Relaxed structures from a DFT study of Al at the coincidence interface of Mo(110) with O-terminated α-quartz SiO2(0001)

They can include metastable forms and reference structures, such as a clean host or a free molecule. Learned potentials proposed many of the starting structures, and made any amorphous part.

A periodic cell (AlMo100O72Si30), relaxed in r2SCAN with the first 35 atoms held:
203
Lattice="-5.4572 7.7176 0 -11.8239 -5.1451 0 0.0711 -0.8247 23.7967" pbc="T T T"
Mo -11.497 -1.322 0.016
Mo -6.066 6.372 0.036
Mo -10.755 -3.882 0.142
Mo -14.227 -1.244 0.085
Mo -3.311 -1.147 0.101
Mo -9.755 1.146 0.109
Mo -10.728 4.047 0.104
Mo -8.928 -1.288 0.152
Mo -15.163 1.236 0.177
Mo -4.249 1.394 0.173
Mo -5.194 3.97 0.153
Si -12.531 -2.792 21.05
Si -7.523 -2.19 21.165
Si -2.848 -1.933 21.163
Si -14.877 1.474 21.179
Si -10.098 1.715 21.177
Si -5.642 1.717 21.191
O -11.284 -2.181 21.86
O -13.486 1.748 22.001
O -7.02 1.66 22.048
O -8.462 -3.113 22.134
O -4.182 -2.129 22.053
O -1.855 1.932 22.136
O -6.837 -1.115 22.19
O -10.925 0.724 22.181
O -9.459 2.805 22.216
O -1.784 -1.354 22.317
O -4.506 1.902 22.337
O -16.039 1.476 22.351
Mo -13.236 3.101 23.634
Mo -7.103 0.399 23.694
Mo -1.542 0.508 23.728
Mo -12.432 0.595 23.664
Mo -7.851 2.904 23.659
Mo -5.852 -2.061 23.792
Mo -11.595 2.614 2.146
Mo -11.587 -5.11 2.213
Mo -9.733 -2.57 2.23
Mo -7.027 -2.516 2.249
Mo -13.328 0.009 2.236
Mo -10.675 0.041 2.243
Mo -5.209 0.034 2.205
Mo -14.256 2.583 2.204
Mo -8.802 2.587 2.156
Mo -6.127 2.612 2.203
Mo -3.343 2.591 2.227
Mo -9.723 5.153 2.215
Mo -7.023 5.177 2.211
Mo -12.474 -2.548 2.261
Mo -7.9 -0.011 2.25
Mo -2.431 0.023 2.285
Mo -4.258 5.172 2.266
Mo -6.098 -1.283 4.448
Mo -9.757 1.312 4.445
Mo -7.017 1.307 4.444
Mo -10.637 3.869 4.437
Mo -7.93 3.87 4.441
Mo -10.642 -3.846 4.483
Mo -14.282 -1.26 4.489
Mo -11.554 -1.288 4.494
Mo -3.377 -1.267 4.46
Mo -8.847 -1.249 4.461
Mo -15.195 1.309 4.469
Mo -12.463 1.308 4.469
Mo -4.283 1.303 4.471
Mo -1.553 1.307 4.468
Mo -13.374 3.872 4.463
Mo -5.195 3.869 4.467
Mo -6.094 6.436 4.484
Mo -11.561 -5.121 6.695
Mo -12.477 -2.557 6.706
Mo -9.746 -2.571 6.711
Mo -7.026 -2.569 6.67
Mo -13.39 0.002 6.708
Mo -10.67 0.013 6.704
Mo -7.938 0 6.672
Mo -5.202 0.017 6.666
Mo -2.452 0.015 6.691
Mo -14.296 2.582 6.703
Mo -11.58 2.584 6.694
Mo -8.842 2.588 6.673
Mo -6.115 2.592 6.67
Mo -3.37 2.582 6.697
Mo -9.747 5.148 6.68
Mo -7.014 5.157 6.685
Mo -4.277 5.156 6.715
Mo -10.625 -3.799 8.938
Mo -14.302 -1.297 8.944
Mo -6.109 -1.302 8.889
Mo -3.409 -1.288 8.895
Mo -8.886 -1.239 8.909
Mo -12.491 1.289 8.896
Mo -9.754 1.297 8.924
Mo -7.037 1.314 8.889
Mo -4.265 1.27 8.863
Mo -10.651 3.856 8.938
Mo -7.953 3.882 8.935
Mo -5.197 3.867 8.937
Mo -6.104 6.431 8.899
Mo -11.588 -1.279 9.042
Mo -15.236 1.313 8.97
Mo -1.541 1.289 9.007
Mo -13.396 3.863 8.972
Mo -5.235 0.024 10.939
Mo -11.558 2.45 10.948
Mo -7.046 5.269 10.943
Al -11.568 -5.074 10.976
Mo -7.914 -0.015 10.958
Mo -2.487 -0.042 11.043
Mo -6.001 2.4 11.04
Mo -7.122 -2.392 11.089
Mo -13.45 0.07 11.066
Mo -4.314 5.065 11.116
Mo -10.837 -0.038 11.223
Mo -14.225 2.617 11.226
Mo -3.532 2.555 11.196
Mo -9.586 -2.536 11.285
Mo -8.827 2.752 11.258
Mo -9.803 4.942 11.279
O -14.695 -1.001 12.526
O -4.147 -0.853 12.512
O -12.128 -4.92 12.645
O -8.909 0.823 12.581
O -2.903 1.314 12.748
O -12.679 2.688 12.722
O -7.194 2.887 12.694
O -5.824 5.114 12.674
O -9.78 -3.955 12.787
O -5.895 -2.815 12.79
O -10.192 -1.328 12.861
O -12.449 -0.01 12.867
Si -10.949 -4.659 13.715
Si -13.563 -0.802 13.74
Si -9.296 -0.275 13.737
Si -3.625 0.185 13.672
Si -11.909 3.693 13.74
Si -6.448 3.98 13.65
O -13.01 -2.198 14.277
O -15.679 1.727 14.273
O -8.008 -0.949 14.445
O -10.696 2.947 14.519
O -5.265 3.234 14.454
O -2.547 -0.562 14.604
O -4.833 0.681 14.612
O -7.482 4.587 14.719
O -7.487 -3.483 14.855
O -10.175 0.399 14.899
O -11.447 -3.967 15.103
O -14.167 -0.121 15.067
Si -5.338 1.964 15.449
Si -12.455 -2.828 15.648
Si -7.773 -2.077 15.591
Si -15.182 1.006 15.618
Si -10.485 1.795 15.641
Si -8.021 5.849 15.553
O -4.051 -2.249 16.023
O -6.831 1.701 15.98
O -4.636 5.527 16.388
O -9.079 -2.21 16.499
O -6.534 -1.706 16.539
O -11.815 1.591 16.5
O -11.644 -1.782 16.581
O -1.855 1.799 16.578
O -9.282 2.181 16.64
O -14.386 1.934 16.682
O -4.423 2.287 16.715
O -7.127 6.185 16.844
Si -5.1 -1.958 17.209
Si -7.818 1.895 17.242
Si -10.312 -1.915 17.485
Si -13.015 1.831 17.536
Si -3.051 2.333 17.536
Si -5.667 6.071 17.51
O -11.531 -5.371 18.045
O -4.685 -0.597 17.961
O -14.678 -1.302 18.061
O -7.76 0.557 18.153
O -7.41 3.16 18.159
O -10.086 -0.55 18.329
O -12.778 3.212 18.35
O -10.539 4.521 18.252
O -10.413 -3.111 18.546
O -13.05 0.622 18.605
O -3.221 1.392 18.832
O -5.766 5.096 18.783
Si -10.944 -4.454 19.225
Si -8.771 -0.163 19.197
Si -11.513 3.686 19.245
Si -13.889 -0.579 19.272
Si -4.066 0.095 19.269
Si -6.668 3.91 19.379
O -8.207 -1.51 19.872
O -10.85 2.383 19.914
O -12.962 -1.684 19.963
O -3.001 -0.859 19.992
O -15.186 2.583 20.049
O -5.649 2.954 20.166
O -12.139 -4.147 20.261
O -5.281 0.423 20.291
O -14.855 0.04 20.419
O -8.991 0.829 20.43
O -6.396 -3.115 20.507
O -7.75 4.443 20.459

A periodic cell (AlMo100O72Si30), relaxed in r2SCAN with the first 35 atoms held:
203
Lattice="-5.4572 7.7176 0 -11.8239 -5.1451 0 0.0711 -0.8247 23.7967" pbc="T T T"
Mo -11.497 -1.322 0.016
Mo -6.066 6.372 0.036
Mo -10.755 -3.882 0.142
Mo -14.227 -1.244 0.085
Mo -3.311 -1.147 0.101
Mo -9.755 1.146 0.109
Mo -10.728 4.047 0.104
Mo -8.928 -1.288 0.152
Mo -15.163 1.236 0.177
Mo -4.249 1.394 0.173
Mo -5.194 3.97 0.153
Si -12.531 -2.792 21.05
Si -7.523 -2.19 21.165
Si -2.848 -1.933 21.163
Si -14.877 1.474 21.179
Si -10.098 1.715 21.177
Si -5.642 1.717 21.191
O -11.284 -2.181 21.86
O -13.486 1.748 22.001
O -7.02 1.66 22.048
O -8.462 -3.113 22.134
O -4.182 -2.129 22.053
O -1.855 1.932 22.136
O -6.837 -1.115 22.19
O -10.925 0.724 22.181
O -9.459 2.805 22.216
O -1.784 -1.354 22.317
O -4.506 1.902 22.337
O -16.039 1.476 22.351
Mo -13.236 3.101 23.634
Mo -7.103 0.399 23.694
Mo -1.542 0.508 23.728
Mo -12.432 0.595 23.664
Mo -7.851 2.904 23.659
Mo -5.852 -2.061 23.792
Mo -11.585 2.618 2.143
Mo -11.583 -5.106 2.21
Mo -9.727 -2.566 2.225
Mo -13.322 0.012 2.233
Mo -10.664 0.044 2.246
Mo -7.89 -0.006 2.25
Mo -5.204 0.036 2.21
Mo -14.246 2.587 2.201
Mo -8.795 2.593 2.159
Mo -6.12 2.616 2.205
Mo -3.34 2.594 2.226
Mo -9.715 5.157 2.216
Mo -7.018 5.181 2.212
Mo -12.468 -2.544 2.254
Mo -7.019 -2.514 2.252
Mo -2.429 0.028 2.285
Mo -4.254 5.178 2.261
Mo -9.741 1.319 4.443
Mo -13.358 3.876 4.446
Mo -10.621 3.878 4.445
Mo -7.916 3.877 4.447
Mo -10.63 -3.84 4.473
Mo -11.542 -1.281 4.483
Mo -6.081 -1.275 4.456
Mo -3.369 -1.258 4.465
Mo -14.267 -1.25 4.473
Mo -8.83 -1.249 4.468
Mo -15.185 1.312 4.46
Mo -12.444 1.317 4.461
Mo -7.007 1.31 4.452
Mo -4.272 1.311 4.478
Mo -1.547 1.315 4.467
Mo -5.182 3.87 4.469
Mo -6.088 6.443 4.475
Mo -11.551 -5.104 6.684
Mo -9.724 -2.561 6.696
Mo -6.996 -2.556 6.679
Mo -12.455 -2.546 6.696
Mo -13.367 0.004 6.684
Mo -10.646 0.023 6.695
Mo -7.911 0.016 6.671
Mo -5.184 0.031 6.679
Mo -2.441 0.023 6.701
Mo -14.273 2.597 6.685
Mo -11.555 2.593 6.689
Mo -8.809 2.591 6.699
Mo -6.096 2.602 6.68
Mo -3.358 2.587 6.706
Mo -9.727 5.161 6.683
Mo -7.005 5.174 6.687
Mo -4.263 5.162 6.688
Mo -10.621 -3.818 8.924
Mo -14.294 -1.271 8.94
Mo -6.096 -1.301 8.883
Mo -8.878 -1.242 8.896
Mo -3.402 -1.248 8.936
Mo -15.191 1.315 8.895
Mo -12.448 1.302 8.881
Mo -9.72 1.302 8.926
Mo -6.973 1.309 8.937
Mo -4.232 1.284 8.907
Mo -7.926 3.898 8.93
Mo -5.181 3.915 8.92
Mo -6.087 6.457 8.868
Mo -11.576 -1.275 9.011
Mo -1.525 1.312 9.006
Mo -13.371 3.861 8.959
Mo -10.614 3.86 8.952
Mo -7.934 -0.018 10.936
Mo -11.49 -5.124 11.026
Mo -13.442 0.067 11.046
Mo -11.535 2.432 10.964
Mo -5.992 2.517 10.997
Mo -7.023 5.315 10.955
Mo -7.13 -2.382 11.071
Al -5.231 -0.021 11.066
Mo -2.229 0.085 11.146
Mo -14.22 2.575 11.138
Mo -4.305 5.207 11.127
Mo -9.579 -2.487 11.226
Mo -10.805 -0.032 11.217
Mo -3.577 2.532 11.18
Mo -9.738 4.95 11.224
Mo -8.783 2.77 11.276
O -4.288 -0.784 12.443
O -10.18 -4.124 12.505
O -14.715 -0.97 12.496
O -8.947 0.824 12.571
O -5.9 -2.856 12.734
O -12.728 2.67 12.717
O -7.184 2.827 12.727
O -5.819 5.075 12.689
O -12.434 -0.055 12.839
O -0.629 0.144 12.841
O -3.008 1.339 12.772
O -10.151 -1.381 12.887
Si -3.74 0.174 13.647
Si -13.586 -0.784 13.715
Si -9.303 -0.271 13.738
Si -11.953 3.693 13.711
Si -6.458 3.949 13.661
Si -11.156 -4.701 13.757
O -13.078 -2.18 14.298
O -15.747 1.773 14.293
O -8 -0.887 14.477
O -10.755 2.958 14.524
O -5.27 3.236 14.489
O -2.675 -0.607 14.562
O -4.923 0.665 14.619
O -7.504 4.568 14.713
O -7.557 -3.443 14.786
O -10.217 0.404 14.877
O -14.176 -0.051 15.02
O -11.482 -3.914 15.129
Si -5.38 1.957 15.466
Si -8.063 5.828 15.532
Si -7.798 -2.059 15.584
Si -15.209 1.032 15.616
Si -10.53 1.793 15.63
Si -12.508 -2.784 15.673
O -4.069 -2.298 16.048
O -6.88 1.725 15.985
O -4.645 5.521 16.385
O -9.117 -2.184 16.479
O -6.555 -1.757 16.548
O -11.858 1.58 16.491
O -11.685 -1.748 16.602
O -1.89 1.807 16.596
O -9.333 2.172 16.638
O -14.417 1.957 16.684
O -4.465 2.252 16.739
O -7.136 6.215 16.789
Si -5.118 -1.984 17.222
Si -7.87 1.893 17.244
Si -10.339 -1.909 17.486
Si -13.045 1.83 17.537
Si -5.695 6.065 17.491
Si -3.093 2.324 17.555
O -4.711 -0.614 17.964
O -11.554 -5.389 18.05
O -14.72 -1.31 18.077
O -7.793 0.541 18.135
O -7.474 3.144 18.182
O -10.547 4.504 18.272
O -10.113 -0.561 18.354
O -12.792 3.205 18.355
O -10.427 -3.13 18.518
O -13.085 0.615 18.596
O -5.813 5.076 18.748
O -3.242 1.378 18.848
Si -10.954 -4.465 19.218
Si -8.785 -0.171 19.201
Si -13.91 -0.588 19.276
Si -4.086 0.077 19.272
Si -11.527 3.672 19.255
Si -6.695 3.893 19.378
O -8.208 -1.515 19.87
O -10.865 2.365 19.916
O -12.971 -1.688 19.958
O -3.009 -0.877 19.979
O -15.192 2.576 20.041
O -5.658 2.942 20.149
O -12.141 -4.147 20.26
O -5.291 0.411 20.302
O -14.866 0.034 20.429
O -8.988 0.83 20.43
O -6.402 -3.126 20.515
O -7.748 4.435 20.477

A periodic cell (AlMo100O72Si30), relaxed in r2SCAN with the first 35 atoms held:
203
Lattice="-5.4572 7.7176 0 -11.8239 -5.1451 0 0.0711 -0.8247 23.7967" pbc="T T T"
Mo -11.497 -1.322 0.016
Mo -6.066 6.372 0.036
Mo -10.755 -3.882 0.142
Mo -14.227 -1.244 0.085
Mo -3.311 -1.147 0.101
Mo -9.755 1.146 0.109
Mo -10.728 4.047 0.104
Mo -8.928 -1.288 0.152
Mo -15.163 1.236 0.177
Mo -4.249 1.394 0.173
Mo -5.194 3.97 0.153
Si -12.531 -2.792 21.05
Si -7.523 -2.19 21.165
Si -2.848 -1.933 21.163
Si -14.877 1.474 21.179
Si -10.098 1.715 21.177
Si -5.642 1.717 21.191
O -11.284 -2.181 21.86
O -13.486 1.748 22.001
O -7.02 1.66 22.048
O -8.462 -3.113 22.134
O -4.182 -2.129 22.053
O -1.855 1.932 22.136
O -6.837 -1.115 22.19
O -10.925 0.724 22.181
O -9.459 2.805 22.216
O -1.784 -1.354 22.317
O -4.506 1.902 22.337
O -16.039 1.476 22.351
Mo -13.236 3.101 23.634
Mo -7.103 0.399 23.694
Mo -1.542 0.508 23.728
Mo -12.432 0.595 23.664
Mo -7.851 2.904 23.659
Mo -5.852 -2.061 23.792
Mo -11.585 2.62 2.141
Mo -11.581 -5.107 2.211
Mo -9.723 -2.57 2.228
Mo -13.32 0.011 2.23
Mo -10.661 0.044 2.247
Mo -7.887 -0.009 2.248
Mo -5.199 0.036 2.212
Mo -14.243 2.584 2.199
Mo -8.79 2.59 2.159
Mo -6.117 2.615 2.208
Mo -3.336 2.59 2.229
Mo -9.71 5.154 2.216
Mo -7.016 5.181 2.214
Mo -12.467 -2.542 2.253
Mo -7.014 -2.513 2.255
Mo -2.425 0.026 2.285
Mo -4.25 5.174 2.265
Mo -9.74 1.314 4.436
Mo -10.611 3.874 4.446
Mo -10.622 -3.836 4.462
Mo -14.265 -1.257 4.481
Mo -11.541 -1.286 4.479
Mo -6.075 -1.278 4.452
Mo -3.359 -1.262 4.469
Mo -8.828 -1.247 4.466
Mo -15.184 1.316 4.462
Mo -12.44 1.314 4.462
Mo -7.001 1.309 4.46
Mo -4.269 1.305 4.476
Mo -1.538 1.304 4.477
Mo -13.35 3.877 4.455
Mo -7.907 3.876 4.456
Mo -5.178 3.869 4.467
Mo -6.079 6.44 4.482
Mo -11.543 -5.117 6.7
Mo -12.444 -2.551 6.696
Mo -9.724 -2.561 6.696
Mo -6.989 -2.553 6.672
Mo -13.359 0.006 6.681
Mo -10.633 0.026 6.701
Mo -7.903 0.014 6.668
Mo -5.157 0.015 6.699
Mo -2.435 0.017 6.699
Mo -14.273 2.597 6.68
Mo -11.544 2.594 6.689
Mo -8.81 2.601 6.693
Mo -6.076 2.593 6.68
Mo -3.353 2.592 6.705
Mo -9.72 5.158 6.691
Mo -6.987 5.166 6.693
Mo -4.257 5.156 6.697
Mo -10.618 -3.818 8.926
Mo -14.269 -1.282 8.928
Mo -8.845 -1.252 8.907
Mo -6.077 -1.289 8.904
Mo -15.172 1.298 8.896
Mo -12.456 1.307 8.879
Mo -9.715 1.292 8.919
Mo -7.004 1.312 8.897
Mo -4.217 1.267 8.889
Mo -13.371 3.866 8.946
Mo -10.618 3.875 8.949
Mo -7.919 3.851 8.928
Mo -6.081 6.463 8.882
Mo -11.573 -1.265 9.016
Mo -3.302 -1.289 8.995
Mo -1.527 1.328 9.023
Mo -5.169 3.886 8.959
Mo -11.537 2.468 10.935
Mo -11.475 -5.14 10.987
Mo -7.888 -0.027 10.964
Mo -5.2 0.044 10.96
Mo -5.965 2.39 11.044
Al -7.046 5.228 10.992
Mo -7.111 -2.399 11.099
Mo -13.417 0.085 11.058
Mo -14.234 2.599 11.143
Mo -4.228 5.22 11.063
Mo -9.587 -2.49 11.225
Mo -10.765 -0.002 11.181
Mo -2.298 0.17 11.169
Mo -3.457 2.536 11.189
Mo -8.805 2.759 11.258
Mo -9.788 4.962 11.277
O -10.217 -4.128 12.523
O -14.708 -0.963 12.499
O -4.107 -0.825 12.515
O -5.981 5.029 12.479
O -8.957 0.789 12.561
O -12.721 2.748 12.682
O -7.237 2.803 12.706
O -5.877 -2.793 12.804
O -0.656 0.052 12.795
O -10.188 -1.389 12.874
O -12.449 0.021 12.869
O -2.958 1.398 12.852
Si -6.535 3.977 13.59
Si -11.204 -4.744 13.735
Si -13.579 -0.76 13.723
Si -9.325 -0.3 13.734
Si -3.701 0.228 13.701
Si -11.93 3.712 13.723
O -13.027 -2.148 14.281
O -15.804 1.72 14.277
O -5.336 3.317 14.447
O -8.021 -0.926 14.463
O -10.744 2.934 14.51
O -4.969 0.732 14.558
O -7.558 4.676 14.605
O -2.679 -0.477 14.723
O -7.535 -3.469 14.82
O -10.211 0.387 14.888
O -14.204 -0.073 15.036
O -11.541 -3.966 15.11
Si -5.413 2.021 15.42
Si -7.802 -2.076 15.588
Si -15.234 1.021 15.615
Si -10.535 1.78 15.629
Si -8.084 5.863 15.552
Si -12.511 -2.791 15.659
O -4.088 -2.303 16.038
O -6.904 1.776 15.963
O -4.654 5.511 16.408
O -9.116 -2.216 16.485
O -11.875 1.574 16.474
O -11.673 -1.777 16.596
O -6.567 -1.739 16.552
O -1.911 1.834 16.574
O -14.433 1.961 16.664
O -9.351 2.17 16.652
O -4.474 2.302 16.679
O -7.151 6.137 16.83
Si -5.133 -1.992 17.221
Si -7.877 1.909 17.241
Si -10.334 -1.922 17.49
Si -13.061 1.826 17.521
Si -3.118 2.341 17.528
Si -5.699 6.054 17.515
O -11.576 -5.382 18.046
O -4.716 -0.63 17.968
O -14.744 -1.307 18.084
O -7.786 0.555 18.128
O -7.47 3.16 18.177
O -10.101 -0.565 18.341
O -12.805 3.194 18.35
O -10.562 4.489 18.261
O -10.429 -3.13 18.535
O -13.1 0.608 18.578
O -3.273 1.378 18.807
O -5.796 5.084 18.789
Si -10.964 -4.469 19.221
Si -8.778 -0.165 19.193
Si -13.917 -0.593 19.274
Si -4.091 0.073 19.268
Si -11.54 3.661 19.251
Si -6.695 3.896 19.384
O -12.972 -1.695 19.95
O -8.202 -1.506 19.869
O -10.877 2.36 19.919
O -3.006 -0.867 19.983
O -15.2 2.565 20.033
O -5.661 2.938 20.148
O -12.145 -4.153 20.266
O -5.291 0.41 20.301
O -14.858 0.031 20.437
O -8.989 0.837 20.42
O -6.408 -3.129 20.508
O -7.757 4.433 20.477

A periodic cell (AlMo100O72Si30), relaxed in r2SCAN with the first 35 atoms held:
203
Lattice="-5.4572 7.7176 0 -11.8239 -5.1451 0 0.0711 -0.8247 23.7967" pbc="T T T"
Mo -11.497 -1.322 0.016
Mo -6.066 6.372 0.036
Mo -10.755 -3.882 0.142
Mo -14.227 -1.244 0.085
Mo -3.311 -1.147 0.101
Mo -9.755 1.146 0.109
Mo -10.728 4.047 0.104
Mo -8.928 -1.288 0.152
Mo -15.163 1.236 0.177
Mo -4.249 1.394 0.173
Mo -5.194 3.97 0.153
Si -12.531 -2.792 21.05
Si -7.523 -2.19 21.165
Si -2.848 -1.933 21.163
Si -14.877 1.474 21.179
Si -10.098 1.715 21.177
Si -5.642 1.717 21.191
O -11.284 -2.181 21.86
O -13.486 1.748 22.001
O -7.02 1.66 22.048
O -8.462 -3.113 22.134
O -4.182 -2.129 22.053
O -1.855 1.932 22.136
O -6.837 -1.115 22.19
O -10.925 0.724 22.181
O -9.459 2.805 22.216
O -1.784 -1.354 22.317
O -4.506 1.902 22.337
O -16.039 1.476 22.351
Mo -13.236 3.101 23.634
Mo -7.103 0.399 23.694
Mo -1.542 0.508 23.728
Mo -12.432 0.595 23.664
Mo -7.851 2.904 23.659
Mo -5.852 -2.061 23.792
Mo -11.586 2.619 2.147
Mo -11.579 -5.104 2.209
Mo -9.724 -2.564 2.23
Mo -13.32 0.014 2.232
Mo -10.666 0.046 2.248
Mo -5.204 0.04 2.207
Mo -14.248 2.586 2.203
Mo -8.797 2.593 2.158
Mo -6.124 2.616 2.208
Mo -3.337 2.596 2.228
Mo -9.716 5.158 2.217
Mo -7.017 5.181 2.209
Mo -12.467 -2.544 2.253
Mo -7.02 -2.511 2.255
Mo -7.891 -0.006 2.252
Mo -2.429 0.029 2.285
Mo -4.254 5.175 2.263
Mo -9.745 1.322 4.446
Mo -10.625 3.88 4.445
Mo -10.63 -3.837 4.475
Mo -14.271 -1.258 4.471
Mo -11.544 -1.271 4.492
Mo -6.082 -1.273 4.46
Mo -3.365 -1.252 4.458
Mo -8.834 -1.241 4.47
Mo -15.176 1.316 4.462
Mo -12.449 1.319 4.469
Mo -7.008 1.316 4.452
Mo -4.275 1.311 4.473
Mo -1.54 1.318 4.464
Mo -13.355 3.885 4.456
Mo -7.923 3.882 4.456
Mo -5.184 3.877 4.465
Mo -6.088 6.444 4.476
Mo -11.543 -5.099 6.682
Mo -12.453 -2.536 6.698
Mo -9.722 -2.549 6.71
Mo -7.01 -2.545 6.674
Mo -13.359 0.024 6.7
Mo -10.64 0.034 6.704
Mo -7.924 0.03 6.691
Mo -5.182 0.032 6.676
Mo -2.443 0.023 6.697
Mo -14.278 2.604 6.69
Mo -11.554 2.599 6.698
Mo -8.823 2.605 6.688
Mo -6.099 2.603 6.678
Mo -3.353 2.603 6.692
Mo -9.734 5.161 6.696
Mo -6.998 5.173 6.684
Mo -4.261 5.165 6.688
Mo -10.632 -3.808 8.918
Mo -14.282 -1.272 8.938
Mo -6.083 -1.274 8.903
Mo -3.368 -1.252 8.91
Mo -8.861 -1.228 8.905
Mo -15.187 1.328 8.898
Mo -12.452 1.308 8.892
Mo -7.011 1.329 8.896
Mo -4.232 1.291 8.889
Mo -10.626 3.904 8.934
Mo -7.927 3.889 8.95
Mo -5.169 3.904 8.93
Mo -6.08 6.46 8.873
Mo -11.555 -1.27 9.039
Mo -9.775 1.332 9.004
Mo -1.51 1.323 8.999
Mo -13.369 3.882 8.977
Mo -5.195 0.05 10.945
Mo -7.004 5.313 10.929
Mo -11.488 -5.129 11.032
Mo -7.88 -0.017 10.978
Mo -13.43 0.092 11.013
Mo -5.973 2.433 11.04
Al -11.502 2.541 11.021
Mo -7.122 -2.356 11.096
Mo -2.305 0.055 11.138
Mo -14.301 2.565 11.08
Mo -4.295 5.18 11.123
Mo -9.638 -2.478 11.219
Mo -10.772 -0.112 11.21
Mo -3.516 2.536 11.201
Mo -8.776 2.776 11.276
Mo -9.762 4.973 11.269
O -10.191 -4.116 12.512
O -14.687 -0.964 12.497
O -4.094 -0.825 12.491
O -12.546 2.742 12.528
O -8.931 0.807 12.58
O -7.191 2.846 12.718
O -5.801 5.058 12.662
O -5.845 -2.77 12.783
O -12.427 0.038 12.822
O -0.625 0.097 12.839
O -2.947 1.381 12.828
O -10.168 -1.384 12.909
Si -13.547 -0.747 13.698
Si -9.298 -0.284 13.748
Si -3.664 0.206 13.692
Si -11.892 3.712 13.672
Si -6.457 3.964 13.654
Si -11.162 -4.715 13.758
O -12.978 -2.127 14.261
O -15.729 1.77 14.286
O -8 -0.926 14.472
O -10.734 2.951 14.514
O -5.281 3.239 14.486
O -4.917 0.668 14.596
O -7.565 -3.494 14.715
O -2.629 -0.529 14.677
O -7.495 4.62 14.687
O -10.192 0.404 14.896
O -14.162 -0.055 15.018
O -11.504 -3.941 15.132
Si -5.389 1.951 15.452
Si -7.799 -2.122 15.551
Si -15.198 1.029 15.612
Si -10.514 1.797 15.636
Si -8.044 5.847 15.564
Si -12.495 -2.769 15.652
O -4.054 -2.301 16.049
O -6.894 1.719 15.96
O -4.636 5.523 16.385
O -9.112 -2.259 16.455
O -6.553 -1.83 16.516
O -11.85 1.591 16.485
O -1.917 1.855 16.54
O -11.666 -1.764 16.606
O -14.408 1.956 16.679
O -9.327 2.185 16.653
O -4.491 2.248 16.738
O -7.129 6.173 16.843
Si -5.12 -2.008 17.215
Si -7.855 1.905 17.242
Si -10.313 -1.929 17.475
Si -13.039 1.826 17.534
Si -3.107 2.328 17.535
Si -5.67 6.062 17.51
O -11.54 -5.378 18.045
O -4.744 -0.632 17.963
O -14.738 -1.316 18.084
O -7.763 0.561 18.143
O -7.438 3.166 18.16
O -10.068 -0.564 18.31
O -10.541 4.485 18.269
O -12.795 3.198 18.359
O -10.413 -3.119 18.54
O -13.081 0.6 18.581
O -3.234 1.352 18.808
O -5.769 5.084 18.779
Si -10.948 -4.46 19.223
Si -8.766 -0.165 19.192
Si -13.913 -0.594 19.272
Si -4.094 0.067 19.258
Si -11.529 3.666 19.257
Si -6.677 3.903 19.378
O -8.2 -1.509 19.868
O -10.874 2.36 19.921
O -12.973 -1.694 19.953
O -3.018 -0.882 19.974
O -15.188 2.576 20.042
O -5.653 2.941 20.151
O -12.139 -4.149 20.261
O -5.288 0.416 20.294
O -14.86 0.036 20.427
O -8.993 0.832 20.42
O -6.401 -3.124 20.512
O -7.743 4.439 20.469
